Relaxed structures: P2/c InNbO4(110) on Pnma GdAlO3(100)

1 cell of InNbO4(110) on 1 of GdAlO3(100), with [001] along [001]; the film is strained by +1.4% and −2.0% in the plane and +0.6% along its normal. The learned potential PET-MAD placed the film on the substrate, for up to three pairs of terminations. DFT then relaxed up to 6 Å on each side of the interface, with the rest of the substrate held and the rest of the film rigid, and the same atoms of each slab alone.

The interface (14 Al, 14 Gd, 10 In, 10 Nb and 82 O atoms), relaxed in r2SCAN+rVV10:
130
Lattice="5.2143 0 0 0 7.4027 0 0 0 51.2" pbc="T T F"
O 3.56 0.119 6.822
O 3.559 3.584 6.819
Gd 2.772 5.554 7.501
O 0.436 1.851 7.552
Al 5.09 0.094 7.819
Al 5.089 3.608 7.818
O 4.982 5.552 7.775
Gd 2.644 1.854 7.878
O 1.509 3.995 8.762
O 1.51 7.107 8.763
O 4.163 0.312 9.366
O 4.161 3.387 9.363
Gd 0.113 5.552 10.099
O 2.172 1.851 10.259
Al 2.604 0.015 10.355
Al 2.604 3.687 10.355
O 3.027 5.552 10.436
Gd 5.171 1.851 10.66
O 1.098 4.015 11.473
O 1.098 7.088 11.473
O 3.677 0.315 11.926
O 3.678 3.385 11.924
Gd 2.558 5.552 12.791
O 0.397 1.851 12.924
Al 0 0 13.006
Al 0 3.701 13.006
O 4.817 5.552 13.088
Gd 2.657 1.851 13.221
O 1.489 4.001 14.136
O 1.489 7.103 14.136
O 4.096 0.3 14.515
O 4.096 3.401 14.515
Gd 0.05 5.552 15.43
Al 2.607 0 15.645
O 2.21 1.851 15.563
Al 2.607 3.701 15.645
O 3.004 5.552 15.727
Gd 5.165 1.851 15.86
O 1.118 4.001 16.775
O 1.118 7.103 16.775
O 3.725 0.3 17.154
O 3.725 3.401 17.154
Gd 2.558 5.552 18.069
O 0.397 1.851 18.202
Al 0 0 18.284
Al 0 3.701 18.284
O 4.817 5.552 18.366
Gd 2.657 1.851 18.5
O 1.507 3.989 19.384
O 1.497 7.113 19.4
O 4.102 0.288 19.813
O 4.105 3.409 19.813
Gd 0.038 5.557 20.689
O 2.246 1.848 20.872
Al 2.608 3.72 20.921
Al 2.614 7.382 20.933
O 2.986 5.55 20.999
Gd 5.139 1.845 21.154
O 1.074 3.936 21.942
O 1.107 7.159 21.993
O 3.706 0.242 22.53
O 3.692 3.458 22.526
Al 0.075 3.779 23.438
O 0.17 1.844 23.508
Gd 2.599 5.547 23.477
Al 0.09 7.328 23.478
O 4.855 5.555 23.572
Gd 2.44 1.853 23.711
O 1.536 3.843 24.476
O 1.546 7.25 24.583
O 2.568 1.992 25.892
O 3.067 5.378 25.906
Nb 2.212 3.804 26.528
In 2.423 7.336 26.545
O 0.539 4.26 27.016
O 4.379 0.482 27.105
O 3.063 3.455 28.189
O 1.434 6.997 28.318
Nb 4.949 0.535 28.835
In 4.914 4.248 28.914
O 0.536 2.246 29.046
O 3.982 6.091 29.164
O 3.306 0.939 29.895
O 1.498 4.776 30.022
In 2.294 2.739 30.189
Nb 2.339 6.451 30.219
O 0.718 0.031 30.712
O 4.111 3.701 30.89
O 3.103 6.338 31.922
O 1.329 2.636 32.081
Nb 4.912 3.611 32.584
In 4.923 7.327 32.58
O 3.923 1.731 32.85
O 0.49 5.312 32.807
O 1.5 0.386 33.722
O 3.28 3.963 33.681
Nb 2.294 2.085 33.948
In 2.282 5.771 33.951
O 0.658 3.06 34.447
O 4.099 6.762 34.612
O 3.051 1.991 35.658
O 1.277 5.691 35.818
In 4.871 2.98 36.316
Nb 4.86 6.667 36.32
O 0.438 0.964 36.543
O 3.871 4.786 36.586
O 3.228 7.019 37.417
O 1.448 3.442 37.458
In 2.23 1.424 37.687
Nb 2.243 5.141 37.684
O 0.607 6.115 38.183
O 4.047 2.414 38.348
O 3.039 5.038 39.381
O 1.214 1.337 39.546
In 4.847 6.02 40.05
Nb 4.803 2.286 40.055
O 0.417 3.97 40.283
O 3.833 0.412 40.352
O 3.156 2.646 41.135
O 1.402 6.491 41.157
In 2.235 4.49 41.35
Nb 2.174 0.796 41.435
O 0.491 1.707 41.972
O 4.092 5.333 42.069
O 2.792 0.743 43.146
O 1.484 4.655 43.279
Nb 4.988 5.055 43.685
In 4.662 1.365 43.764
O 4.461 3.354 44.377
O 5.005 6.802 44.432

The strained slab of P2/c InNbO4(110) alone (10 In, 10 Nb and 40 O atoms), relaxed in r2SCAN+rVV10:
60
Lattice="5.2143 0 0 0 7.4027 0 0 0 32" pbc="T T F"
O 2.16 1.943 6.687
O 2.712 5.385 6.75
Nb 2.183 3.686 7.441
In 2.489 7.375 7.357
O 0.476 4.092 7.851
O 4.358 0.587 7.984
O 3.07 3.404 9.059
O 1.448 7.028 9.162
Nb 4.981 0.538 9.696
In 4.931 4.246 9.78
O 0.538 2.247 9.97
O 4 6.09 9.994
O 3.326 0.925 10.785
O 1.528 4.773 10.857
In 2.311 2.725 11.075
Nb 2.36 6.457 11.075
O 0.732 0.007 11.582
O 4.12 3.705 11.756
O 3.108 6.327 12.788
O 1.334 2.625 12.947
In 4.929 7.316 13.446
Nb 4.918 3.6 13.45
O 3.928 1.719 13.716
O 0.495 5.3 13.673
O 3.285 3.952 14.547
O 1.506 0.375 14.588
Nb 2.3 2.074 14.814
In 2.288 5.76 14.817
O 0.664 3.048 15.313
O 4.105 6.75 15.478
O 3.057 1.979 16.524
O 1.283 5.68 16.684
In 4.877 2.969 17.182
Nb 4.866 6.655 17.186
O 0.444 0.953 17.409
O 3.877 4.775 17.452
O 1.454 3.43 18.324
O 3.234 7.007 18.283
In 2.236 1.412 18.553
Nb 2.248 5.129 18.55
O 0.613 6.104 19.049
O 4.053 2.403 19.214
O 3.045 5.026 20.247
O 1.22 1.325 20.412
Nb 4.809 2.274 20.921
In 4.853 6.008 20.916
O 0.423 3.959 21.149
O 3.839 0.4 21.218
O 3.162 2.634 22.001
O 1.408 6.48 22.023
In 2.241 4.479 22.216
Nb 2.179 0.785 22.301
O 0.496 1.696 22.838
O 4.098 5.322 22.935
O 2.797 0.731 24.012
O 1.489 4.644 24.145
In 4.667 1.353 24.63
Nb 4.994 5.043 24.551
O 4.467 3.343 25.243
O 5.011 6.79 25.298
